Relaxed structures from a DFT study of interstitial H near the interface of Al2O3 on 4H-SiC(0001)

They can include metastable forms and reference structures, such as a clean host or a free molecule. Learned potentials proposed many of the starting structures, and made any amorphous part.

A periodic cell (Al50C75H5O81Si75, charge +1), relaxed in r2SCAN:
286
Lattice="11.0974 0 0 -0.4268 11.0892 0 0.2194 0.2714 24.2736" pbc="T T T"
C 8.17 0.773 0.121
C 10.318 3.053 0.199
C 7.307 3.725 0.204
C 4.271 4.422 0.155
C 6.477 6.636 0.221
C 0.429 8.187 0.203
C 5.587 9.601 0.208
C 0.045 0.067 0.288
C 5.165 1.493 0.302
C 3.42 7.479 0.266
C 8.669 8.889 0.262
C 2.571 10.46 0.296
C 2.207 2.319 0.363
C 1.278 5.21 0.352
C 9.448 5.959 0.416
Si 6.478 0.247 0.808
Si 8.598 2.499 0.784
Si 5.598 3.251 0.828
Si 4.733 6.165 0.76
Si 6.889 8.373 0.807
Si 0.45 1.819 0.871
Si 7.723 5.428 0.898
Si 1.691 6.989 0.858
Si 3.917 9.179 0.9
Si 0.856 9.876 0.892
Si 8.99 10.66 0.859
Si 3.483 1.058 0.978
Si 2.628 4.037 0.988
Si 10.692 4.716 1.032
Si 9.904 7.675 0.988
C 6.457 0.282 2.724
C 8.59 2.505 2.717
C 5.591 3.254 2.737
C 4.724 6.209 2.699
C 6.897 8.419 2.72
C 3.461 1.045 2.82
C 0.48 1.786 2.767
C 2.607 4.011 2.835
C 7.722 5.454 2.783
C 1.738 6.949 2.765
C 9.871 7.688 2.84
C 3.875 9.186 2.77
C 0.899 9.908 2.777
C 9.009 10.648 2.755
C 10.707 4.723 2.866
Si 1.744 0.544 3.414
Si 9.858 1.286 3.388
Si 6.881 2.015 3.359
Si 3.902 2.776 3.427
Si 0.899 3.495 3.449
Si 8.987 4.218 3.424
Si 6.007 4.98 3.381
Si 3.035 5.744 3.408
Si 8.15 7.186 3.409
Si 5.174 7.931 3.357
Si 2.172 8.674 3.408
Si 10.285 9.424 3.419
Si 7.304 10.146 3.379
Si 4.331 10.896 3.408
Si 0.049 6.459 3.454
C 1.748 0.545 5.303
C 9.86 1.29 5.29
C 6.871 2.02 5.27
C 3.891 2.768 5.31
C 0.9 3.498 5.326
C 8.996 4.234 5.312
C 6.009 4.987 5.281
C 3.033 5.733 5.303
C 0.047 6.46 5.331
C 8.148 7.2 5.3
C 5.165 7.939 5.268
C 2.177 8.677 5.301
C 10.287 9.428 5.306
C 7.299 10.152 5.279
C 4.315 10.896 5.296
Si 6.449 0.295 5.911
Si 3.458 1.039 5.922
Si 0.469 1.774 5.933
Si 8.57 2.512 5.921
Si 5.602 3.261 5.913
Si 2.609 4.002 5.93
Si 10.709 4.731 5.939
Si 7.718 5.476 5.919
Si 4.74 6.222 5.92
Si 1.754 6.955 5.941
Si 9.856 7.7 5.928
Si 6.867 8.432 5.918
Si 3.887 9.17 5.921
Si 0.898 9.909 5.931
Si 9.001 10.655 5.918
C 6.437 0.294 7.8
C 3.456 1.044 7.809
C 0.472 1.775 7.82
C 8.565 2.515 7.813
C 5.603 3.268 7.802
C 2.607 4.002 7.816
C 10.709 4.734 7.823
C 7.727 5.487 7.802
C 4.74 6.226 7.812
C 1.752 6.951 7.827
C 9.856 7.707 7.806
C 6.862 8.436 7.811
C 3.88 9.176 7.82
C 0.901 9.905 7.818
C 8.998 10.659 7.806
Si 8.131 0.788 8.439
Si 5.168 1.54 8.422
Si 2.183 2.277 8.442
Si 10.275 3.002 8.436
Si 7.307 3.778 8.444
Si 4.318 4.499 8.429
Si 1.321 5.225 8.45
Si 9.431 5.987 8.441
Si 8.568 8.933 8.441
Si 10.714 11.133 8.437
Si 6.452 6.708 8.455
Si 3.457 7.451 8.455
Si 0.465 8.178 8.451
Si 5.586 9.662 8.462
Si 2.601 10.414 8.455
C 8.105 0.784 10.34
C 5.167 1.557 10.299
C 10.261 2.993 10.323
C 4.316 4.497 10.323
C 9.448 6.006 10.314
C 6.458 6.705 10.349
C 8.561 8.943 10.323
C 10.716 11.122 10.326
C 2.186 2.29 10.358
C 7.316 3.802 10.357
C 1.319 5.213 10.355
C 3.445 7.449 10.361
C 0.472 8.169 10.351
C 5.569 9.657 10.377
C 2.597 10.432 10.371
Si 0.463 1.769 10.905
Si 8.541 2.509 10.89
Si 5.614 3.281 10.897
Si 2.614 4.016 10.933
Si 10.685 4.736 10.94
Si 4.753 6.221 10.947
Si 8.985 10.662 10.915
Si 6.39 0.298 10.985
Si 3.476 1.082 10.956
Si 7.781 5.54 11.028
Si 1.739 6.922 10.961
Si 9.845 7.727 10.961
Si 6.862 8.426 11.001
Si 3.86 9.169 10.969
Si 0.891 9.887 10.958
H 0.493 1.723 12.383
H 4.714 6.187 12.441
O 10.598 4.701 12.528
O 6.15 0.341 12.622
O 3.618 1.189 12.646
O 8.411 2.458 12.555
O 5.607 3.247 12.566
O 2.765 4.056 12.621
O 1.82 6.874 12.633
O 9.733 7.908 12.619
O 6.896 8.289 12.603
O 3.708 9.272 12.638
O 0.862 9.678 12.615
O 9.066 10.753 12.554
O 8.022 5.683 12.671
Al 4.195 10.867 13.444
Al 4.021 2.993 13.533
Al 9.314 4.203 13.627
Al 8.11 7.45 13.556
Al 9.563 1.094 13.736
Al 6.903 2.418 13.734
Al 1.979 8.503 13.661
Al 10.165 9.457 13.686
Al 2.528 5.477 13.9
O 10.292 2.691 14.123
O 10.498 11.157 14.399
O 7.962 1.065 14.608
O 5.176 2.095 14.605
O 7.716 3.813 14.585
O 8.698 8.932 14.623
O 2.683 10.223 14.638
O 3.884 4.438 14.746
O 2.855 7.146 14.72
O 0.443 8.685 14.792
O 2.035 1.789 14.882
O 1.226 4.641 14.945
Al 1.092 11.185 14.895
Al 0.679 2.888 15.021
O 9.703 5.35 15.023
O 7.545 6.868 15.222
O 5.065 10.67 15.221
Al 7.851 5.183 15.705
Al 6.721 11.242 15.814
Al 0.079 5.575 15.921
Al 4.8 1.389 16.12
Al 3.78 9.704 16.098
Al 8.128 8.397 16.214
Al 4.381 4.391 16.44
Al 2.919 7.221 16.458
O 10.952 2.458 16.598
Al 0.345 8.607 16.587
O 0.564 10.773 16.63
O 6.16 4.403 16.754
O 1.044 6.875 16.766
O 4.54 8.095 16.809
O 6.393 1.429 16.902
O 2.298 8.937 16.86
O 7.341 10.025 16.909
O 9.704 8.463 17.134
O 3.411 11.247 17.088
O 4.028 2.726 17.188
O 3.233 5.603 17.248
O 8.739 5.03 17.288
Al 0.208 1.062 17.608
O 0.154 4.822 17.586
Al 6.841 3 17.693
Al 9.963 3.589 17.695
O 7.288 7.448 17.703
Al 1.754 10.38 17.901
O 8.512 2.61 18.082
H 2.55 3.485 18.222
Al 1.635 5.554 18.249
Al 5.632 7.755 18.2
O 1.839 1.217 18.434
Al 3.581 1.445 18.365
Al 8.596 6.436 18.36
O 9.675 11.212 18.54
O 0.566 9.084 18.614
Al 7.106 10.302 18.71
O 5.56 9.421 18.921
O 2.185 3.878 19.029
Al 9.875 9.067 18.971
O 10.659 2.572 19.134
Al 9.149 1.446 19.392
O 6.152 3.425 19.36
O 9.807 7.206 19.385
O 2.615 10.131 19.375
O 5.347 6.455 19.514
O 7.416 0.795 19.559
O 4.758 0.947 19.559
O 8.19 9.287 19.616
O 1.666 6.603 19.701
O 8.103 5.481 19.766
Al 1.785 8.474 19.869
Al 4.28 10.163 19.853
Al 1.053 2.83 19.995
Al 6.437 5.088 19.96
Al 5.961 1.984 20.448
O 3.515 8.306 20.475
Al 9.418 6.263 20.915
O 10.23 9.695 20.948
O 1.507 1.396 21.03
O 0.704 4.163 21.124
Al 4.408 6.953 21.055
O 9.621 1.183 21.188
Al 1.479 5.819 21.417
Al 8.528 9.169 21.416
Al 11.148 0.286 21.48
O 4.394 2.573 21.542
O 3.397 5.524 21.565
O 1.407 9.017 21.551
O 4.513 10.317 21.592
O 10.996 6.833 21.725
O 8.271 7.376 21.693
O 7.203 2.314 21.796
O 6.435 5.122 21.789
O 5.736 7.877 21.864
O 9.26 4.656 21.987
O 7.285 10.348 21.97
Al 2.977 1.478 22.103
Al 3.003 9.387 22.172
Al 8.274 0.933 22.387
Al 7.663 3.936 22.516
Al -0.018 8.504 22.54
Al 5.796 9.575 22.547
Al 3.931 4.092 22.584
Al 6.882 6.763 22.57
Al 10.863 4.152 22.694
O 2.672 11.001 23.041
O 0.334 0.309 23.135
O 3.501 7.992 23.094
O 9.357 9.109 23.116
O 2.601 2.838 23.163
O 1.222 5.238 23.19
H 5.358 1.754 23.481
H 9.719 6.274 23.601

A periodic cell (Al50C75H5O81Si75, charge -1), relaxed in r2SCAN:
286
Lattice="11.0974 0 0 -0.4268 11.0892 0 0.2194 0.2714 24.2736" pbc="T T T"
C 8.16 0.785 0.118
C 10.313 3.069 0.217
C 7.301 3.735 0.206
C 4.268 4.427 0.171
C 6.471 6.645 0.219
C 0.422 8.197 0.196
C 5.568 9.617 0.176
C 0.04 0.076 0.291
C 5.161 1.507 0.311
C 3.416 7.508 0.283
C 8.659 8.901 0.26
C 2.573 10.468 0.276
C 2.199 2.325 0.372
C 1.279 5.228 0.368
C 9.447 5.969 0.421
Si 6.469 0.254 0.8
Si 8.592 2.51 0.784
Si 5.595 3.261 0.837
Si 4.726 6.179 0.762
Si 6.875 8.39 0.787
Si 0.444 1.828 0.877
Si 7.718 5.439 0.896
Si 1.688 7.008 0.861
Si 3.908 9.201 0.901
Si 0.86 9.886 0.876
Si 8.983 10.671 0.851
Si 3.477 1.063 0.976
Si 2.624 4.046 0.994
Si 10.693 4.731 1.046
Si 9.901 7.69 0.981
C 6.459 0.29 2.721
C 8.59 2.515 2.72
C 5.593 3.263 2.745
C 4.726 6.218 2.703
C 6.895 8.431 2.71
C 3.464 1.052 2.821
C 0.481 1.796 2.773
C 2.609 4.019 2.842
C 7.723 5.464 2.784
C 1.74 6.961 2.77
C 9.872 7.699 2.837
C 3.881 9.199 2.776
C 0.905 9.917 2.77
C 9.011 10.66 2.751
C 10.709 4.734 2.878
Si 1.748 0.551 3.412
Si 9.859 1.296 3.39
Si 6.883 2.022 3.363
Si 3.905 2.784 3.432
Si 8.987 4.228 3.429
Si 6.009 4.99 3.387
Si 3.038 5.753 3.413
Si 8.151 7.197 3.404
Si 5.176 7.94 3.358
Si 2.178 8.685 3.408
Si 10.29 9.434 3.413
Si 7.306 10.155 3.375
Si 4.335 10.905 3.411
Si 0.902 3.505 3.457
Si 0.052 6.473 3.458
C 1.756 0.552 5.299
C 9.865 1.299 5.289
C 6.878 2.028 5.273
C 3.899 2.776 5.315
C 0.909 3.508 5.331
C 9.002 4.243 5.315
C 6.016 4.994 5.287
C 3.04 5.74 5.306
C 0.054 6.471 5.332
C 8.153 7.207 5.297
C 5.173 7.943 5.269
C 2.185 8.684 5.3
C 10.294 9.436 5.299
C 7.305 10.159 5.275
C 4.324 10.904 5.296
Si 6.457 0.303 5.915
Si 3.468 1.046 5.925
Si 0.477 1.78 5.931
Si 8.576 2.521 5.928
Si 5.61 3.269 5.926
Si 2.62 4.011 5.942
Si 10.718 4.742 5.944
Si 7.724 5.484 5.929
Si 4.747 6.225 5.931
Si 1.762 6.963 5.948
Si 9.863 7.709 5.929
Si 6.875 8.44 5.92
Si 3.897 9.175 5.921
Si 0.905 9.915 5.928
Si 9.009 10.663 5.918
C 6.452 0.302 7.798
C 3.47 1.047 7.803
C 0.484 1.779 7.808
C 8.576 2.525 7.814
C 5.617 3.275 7.813
C 2.624 4.009 7.825
C 10.722 4.745 7.821
C 7.736 5.492 7.809
C 4.749 6.224 7.821
C 1.764 6.956 7.83
C 9.866 7.713 7.803
C 6.873 8.443 7.806
C 3.895 9.177 7.81
C 0.911 9.908 7.807
C 9.01 10.665 7.8
Si 8.146 0.796 8.444
Si 5.184 1.547 8.432
Si 2.194 2.281 8.44
Si 10.293 3.01 8.428
Si 9.441 5.994 8.448
Si 8.58 8.94 8.443
Si 2.615 10.411 8.443
Si 10.728 11.137 8.433
Si 7.318 3.782 8.473
Si 4.336 4.495 8.469
Si 1.336 5.23 8.466
Si 6.458 6.718 8.462
Si 3.472 7.457 8.466
Si 0.477 8.183 8.455
Si 5.598 9.671 8.464
C 8.131 0.795 10.339
C 5.184 1.556 10.296
C 2.201 2.283 10.337
C 10.293 3.002 10.298
C 9.458 6.013 10.315
C 6.462 6.72 10.34
C 0.486 8.172 10.347
C 8.577 8.95 10.317
C 2.614 10.418 10.333
C 10.736 11.125 10.313
C 7.338 3.802 10.389
C 4.34 4.483 10.375
C 1.337 5.212 10.368
C 3.464 7.456 10.363
C 5.588 9.671 10.367
Si 3.488 1.058 10.915
Si 0.482 1.771 10.896
Si 8.595 2.517 10.892
Si 10.691 4.741 10.942
Si 9.009 10.666 10.921
Si 6.412 0.308 10.988
Si 5.642 3.254 10.998
Si 2.626 3.995 10.97
Si 7.78 5.564 11.043
Si 4.767 6.226 10.966
Si 1.76 6.929 10.971
Si 9.86 7.733 10.965
Si 6.873 8.442 11
Si 3.884 9.184 10.986
Si 0.919 9.892 10.952
H 0.484 1.746 12.372
O 10.56 4.693 12.52
H 4.738 6.212 12.458
O 9.116 10.755 12.55
O 6.214 0.376 12.62
O 3.569 1.103 12.568
O 8.588 2.428 12.559
O 5.723 3.129 12.635
O 2.698 3.973 12.644
O 1.85 6.888 12.63
O 9.751 7.917 12.614
O 6.906 8.353 12.599
O 3.758 9.299 12.634
O 0.916 9.706 12.598
O 7.942 5.798 12.653
Al 7.038 2.375 13.643
Al 8.091 7.455 13.551
Al 4.276 10.956 13.557
Al 2.059 8.505 13.667
Al 10.178 9.442 13.691
Al 9.672 1.11 13.764
Al 3.549 2.634 13.758
Al 9.504 4.08 13.762
Al 2.534 5.417 13.932
O 10.481 2.653 14.243
O 10.523 11.119 14.406
O 8.015 1.037 14.566
O 4.846 1.649 14.601
O 2.067 1.741 14.607
O 7.812 3.761 14.563
O 8.703 8.926 14.617
O 2.743 10.177 14.624
O 2.909 7.085 14.729
O 3.823 4.263 14.759
O 0.493 8.745 14.76
Al 1.136 11.087 14.811
O 1.196 4.682 14.907
O 9.728 5.326 15.056
O 7.576 6.853 15.231
O 5.227 10.374 15.163
Al 0.864 2.884 15.343
Al 7.89 5.154 15.696
Al 6.755 11.151 15.731
Al 0.1 5.559 15.974
Al 3.854 9.598 16.071
Al 8.149 8.385 16.216
Al 4.805 1.317 16.3
Al 4.402 4.368 16.409
Al 2.848 7.157 16.49
Al 0.391 8.628 16.582
O 0.63 10.727 16.582
O 10.762 2.299 16.68
H 1.964 3.055 16.671
O 6.224 4.41 16.679
O 0.988 6.902 16.666
O 6.484 1.378 16.819
O 4.531 7.986 16.836
O 2.318 8.887 16.838
O 7.404 10.013 16.904
O 9.717 8.473 17.13
O 3.499 11.099 17.068
O 4.292 2.756 17.229
O 8.802 5.041 17.301
O 3.252 5.53 17.266
Al 0.201 0.913 17.582
O 0.235 4.727 17.619
Al 6.79 2.971 17.661
O 7.296 7.448 17.721
Al 9.961 3.55 17.759
Al 1.921 10.433 17.861
O 8.451 2.644 18.16
Al 5.631 7.773 18.203
Al 1.825 5.131 18.343
O 1.805 1.055 18.433
Al 8.627 6.449 18.351
Al 3.195 2.153 18.479
O 0.57 9.088 18.607
O 9.631 11.2 18.577
Al 7.118 10.305 18.678
O 5.537 9.478 18.878
Al 9.881 9.073 18.959
O 2.346 3.565 19.214
O 10.583 2.628 19.272
O 2.709 9.947 19.341
Al 9.111 1.465 19.415
O 6.132 3.474 19.352
O 9.809 7.233 19.399
O 4.545 1.199 19.475
O 5.364 6.455 19.512
O 7.327 0.788 19.566
O 1.666 6.409 19.641
O 8.17 9.285 19.616
Al 4.301 10.494 19.643
O 8.134 5.497 19.773
Al 1.766 8.398 19.815
Al 6.472 5.108 19.943
Al 0.986 2.829 20.111
Al 5.882 2.05 20.43
O 3.335 8.076 20.632
Al 9.431 6.285 20.91
Al 4.424 6.868 21.045
O 10.19 9.684 20.959
O 1.49 1.367 21.057
O 9.592 1.14 21.212
O 0.67 4.176 21.191
Al 1.505 5.803 21.391
Al 8.499 9.178 21.405
O 4.498 10.304 21.413
Al 11.139 0.253 21.485
O 1.351 9.108 21.504
O 4.421 2.553 21.614
O 3.419 5.455 21.594
O 11.022 6.847 21.716
O 8.277 7.387 21.709
O 7.188 2.337 21.782
O 6.438 5.141 21.783
O 5.716 7.864 21.85
O 9.244 4.69 22.02
Al 3.012 9.323 22.021
O 7.249 10.345 21.974
Al 2.976 1.44 22.107
Al 8.232 0.933 22.376
Al 7.652 3.949 22.509
Al -0.019 8.532 22.508
Al 5.728 9.585 22.479
Al 3.932 4.056 22.611
Al 6.878 6.778 22.564
Al 10.841 4.205 22.73
O 2.756 10.962 23.026
O 0.374 0.328 23.142
O 3.521 8.063 23.135
O 9.348 9.139 23.12
O 2.595 2.813 23.172
O 1.222 5.263 23.213
H 5.354 1.771 23.491
H 9.719 6.288 23.607

A periodic cell (Al50C75H5O81Si75, charge -1), relaxed in r2SCAN:
286
Lattice="11.0974 0 0 -0.4268 11.0892 0 0.2194 0.2714 24.2736" pbc="T T T"
C 8.174 0.781 0.112
C 10.324 3.069 0.227
C 7.311 3.732 0.216
C 4.271 4.431 0.177
C 6.483 6.639 0.237
C 0.435 8.197 0.212
C 5.59 9.606 0.2
C 0.054 0.075 0.291
C 5.172 1.503 0.312
C 3.421 7.496 0.294
C 8.673 8.896 0.27
C 2.583 10.473 0.265
C 2.207 2.324 0.368
C 1.288 5.228 0.385
C 9.457 5.966 0.435
Si 6.485 0.251 0.798
Si 8.603 2.504 0.786
Si 5.602 3.258 0.835
Si 4.734 6.176 0.771
Si 6.892 8.381 0.804
Si 8.995 10.67 0.85
Si 0.456 1.826 0.878
Si 7.729 5.433 0.907
Si 1.697 7.005 0.878
Si 3.918 9.197 0.897
Si 0.873 9.886 0.88
Si 3.486 1.062 0.971
Si 2.631 4.042 1.002
Si 9.914 7.687 0.991
Si 10.702 4.728 1.056
C 6.468 0.286 2.725
C 8.598 2.509 2.727
C 5.6 3.259 2.749
C 4.733 6.214 2.714
C 6.906 8.425 2.725
C 3.471 1.048 2.822
C 0.489 1.791 2.779
C 7.732 5.458 2.796
C 1.746 6.957 2.787
C 9.881 7.694 2.849
C 3.886 9.195 2.777
C 0.914 9.915 2.778
C 9.021 10.656 2.756
C 2.615 4.013 2.851
C 10.716 4.729 2.89
Si 1.756 0.547 3.417
Si 9.867 1.291 3.394
Si 6.891 2.018 3.364
Si 3.912 2.778 3.434
Si 8.995 4.222 3.436
Si 6.016 4.985 3.39
Si 3.044 5.748 3.419
Si 8.16 7.192 3.414
Si 5.183 7.938 3.361
Si 2.185 8.681 3.415
Si 10.299 9.431 3.418
Si 7.316 10.152 3.379
Si 4.342 10.901 3.41
Si 0.908 3.499 3.463
Si 0.058 6.467 3.468
C 1.762 0.547 5.309
C 9.871 1.293 5.298
C 6.884 2.023 5.277
C 3.904 2.769 5.32
C 0.913 3.501 5.34
C 9.008 4.237 5.324
C 6.021 4.988 5.292
C 3.045 5.734 5.315
C 0.058 6.463 5.344
C 8.16 7.201 5.307
C 5.178 7.941 5.275
C 2.19 8.68 5.311
C 10.301 9.431 5.309
C 7.312 10.155 5.282
C 4.329 10.899 5.301
Si 6.463 0.299 5.916
Si 3.472 1.04 5.93
Si 0.482 1.774 5.942
Si 8.582 2.515 5.933
Si 5.615 3.263 5.925
Si 2.623 4.004 5.944
Si 7.729 5.477 5.931
Si 4.752 6.223 5.929
Si 9.868 7.703 5.936
Si 6.881 8.435 5.923
Si 3.901 9.173 5.927
Si 0.912 9.911 5.937
Si 9.015 10.657 5.924
Si 10.721 4.734 5.952
Si 1.766 6.957 5.953
C 6.455 0.298 7.803
C 3.472 1.041 7.814
C 0.488 1.773 7.826
C 8.579 2.518 7.822
C 5.619 3.268 7.813
C 2.623 4 7.83
C 10.724 4.734 7.833
C 7.739 5.485 7.814
C 4.754 6.223 7.819
C 1.766 6.949 7.837
C 9.871 7.707 7.812
C 6.878 8.438 7.811
C 3.897 9.175 7.822
C 0.916 9.902 7.822
C 9.015 10.659 7.81
Si 8.15 0.789 8.448
Si 5.185 1.54 8.433
Si 10.291 2.999 8.445
Si 8.584 8.933 8.449
Si 10.732 11.13 8.448
Si 2.2 2.273 8.455
Si 7.319 3.775 8.47
Si 4.336 4.495 8.451
Si 1.336 5.222 8.47
Si 9.444 5.986 8.452
Si 6.464 6.712 8.461
Si 3.474 7.45 8.463
Si 0.48 8.177 8.462
Si 5.605 9.666 8.464
Si 2.617 10.41 8.461
C 8.133 0.786 10.342
C 5.185 1.552 10.302
C 10.282 2.986 10.323
C 4.336 4.489 10.345
C 9.457 6.003 10.319
C 6.467 6.712 10.343
C 8.581 8.941 10.326
C 10.739 11.115 10.332
C 2.208 2.277 10.364
C 7.328 3.796 10.389
C 1.333 5.204 10.376
C 3.465 7.447 10.36
C 0.489 8.162 10.357
C 5.597 9.665 10.367
C 2.616 10.42 10.365
Si 0.485 1.762 10.916
Si 8.57 2.505 10.916
Si 5.625 3.265 10.947
Si 9.008 10.658 10.931
Si 6.421 0.304 10.986
Si 3.499 1.06 10.965
Si 2.633 4 10.96
Si 10.687 4.729 10.951
Si 7.783 5.55 11.043
Si 4.77 6.222 10.956
Si 1.761 6.921 10.974
Si 9.86 7.721 10.972
Si 6.88 8.431 11.005
Si 3.893 9.171 10.969
Si 0.916 9.878 10.974
H 0.509 1.722 12.39
H 4.739 6.196 12.447
O 10.543 4.675 12.527
O 6.216 0.382 12.62
O 3.647 1.137 12.637
O 8.473 2.432 12.577
O 5.605 3.178 12.617
O 2.783 4.01 12.633
O 1.855 6.872 12.635
O 9.75 7.891 12.622
O 6.911 8.317 12.603
O 3.799 9.27 12.614
O 0.901 9.669 12.623
O 9.094 10.742 12.56
O 7.96 5.742 12.664
Al 4.289 10.838 13.497
Al 3.991 2.875 13.596
Al 8.092 7.427 13.569
Al 9.383 4.087 13.706
Al 2.016 8.474 13.706
Al 10.188 9.395 13.726
Al 9.618 1.057 13.778
Al 6.918 2.325 13.754
Al 2.558 5.449 13.915
O 10.396 2.636 14.168
O 10.519 11.09 14.42
O 8.001 1.012 14.614
O 7.742 3.755 14.577
O 8.708 8.89 14.628
O 2.722 10.133 14.589
O 5.131 1.904 14.654
O 3.922 4.402 14.729
O 2.906 7.108 14.729
O 2.058 1.713 14.794
O 0.473 8.635 14.797
Al 1.146 11.099 14.835
O 1.196 4.682 14.851
O 9.704 5.298 15.036
O 5.206 10.415 15.111
Al 0.773 2.878 15.159
O 7.558 6.831 15.233
Al 7.862 5.137 15.727
Al 6.72 11.16 15.788
Al 0.093 5.585 15.912
Al 3.862 9.633 16.057
Al 8.155 8.363 16.234
Al 4.8 1.417 16.323
Al 4.471 4.462 16.406
H 1.907 3.375 16.537
Al 2.936 7.199 16.486
O 10.838 2.331 16.625
Al 0.44 8.63 16.648
O 0.637 10.651 16.573
O 6.25 4.407 16.72
O 1.072 6.852 16.757
O 4.596 8.027 16.809
O 6.456 1.373 16.889
O 2.362 8.898 16.859
O 7.393 9.988 16.908
O 3.485 11.148 16.965
O 9.742 8.429 17.137
O 4.186 2.843 17.168
O 8.774 5.037 17.307
O 3.288 5.59 17.261
Al 0.157 0.857 17.469
O 0.166 4.779 17.543
Al 6.829 2.955 17.714
Al 9.962 3.562 17.724
O 7.319 7.431 17.722
Al 2.552 2.666 17.769
Al 1.994 10.55 17.853
O 8.501 2.604 18.07
Al 5.663 7.777 18.215
O 1.763 1.185 18.258
Al 1.682 5.422 18.262
Al 8.65 6.441 18.364
O 9.683 11.185 18.549
O 0.591 9.091 18.607
Al 7.161 10.287 18.707
O 5.586 9.435 18.933
Al 9.918 9.041 18.973
O 2.144 3.782 19.064
O 10.574 2.682 19.255
Al 9.172 1.456 19.387
O 6.191 3.481 19.37
O 9.854 7.201 19.409
O 2.715 10.04 19.35
O 5.383 6.459 19.521
O 7.53 0.745 19.55
O 4.837 1.035 19.635
O 8.22 9.236 19.615
O 1.635 6.54 19.67
O 8.154 5.501 19.79
Al 1.803 8.473 19.821
Al 4.36 10.425 19.758
Al 6.492 5.117 19.958
Al 0.985 2.897 20.085
Al 5.859 2.104 20.491
O 3.395 8.141 20.593
Al 9.445 6.278 20.93
O 1.502 1.409 21.008
Al 4.43 6.895 21.044
O 10.223 9.696 20.974
O 9.646 1.171 21.218
O 0.682 4.211 21.204
Al 1.498 5.848 21.401
Al 8.531 9.171 21.408
Al 11.175 0.281 21.481
O 1.382 9.098 21.523
O 4.518 10.228 21.527
O 4.41 2.644 21.613
O 3.4 5.498 21.588
O 8.289 7.383 21.722
O 7.199 2.333 21.8
O 6.459 5.134 21.796
O 11.016 6.855 21.756
O 5.726 7.84 21.89
Al 3.006 1.472 22.048
O 9.258 4.687 22.038
O 7.283 10.331 21.98
Al 3.031 9.321 22.07
Al 8.26 0.931 22.345
Al 7.668 3.941 22.519
Al -0.003 8.546 22.52
Al 5.782 9.557 22.518
Al 3.901 4.098 22.616
Al 6.898 6.759 22.58
Al 10.859 4.209 22.742
O 2.738 10.993 23.019
O 0.39 0.314 23.142
O 3.484 8.008 23.142
O 9.365 9.129 23.132
O 2.592 2.812 23.171
O 1.239 5.265 23.23
H 5.361 1.771 23.492
H 9.731 6.287 23.621
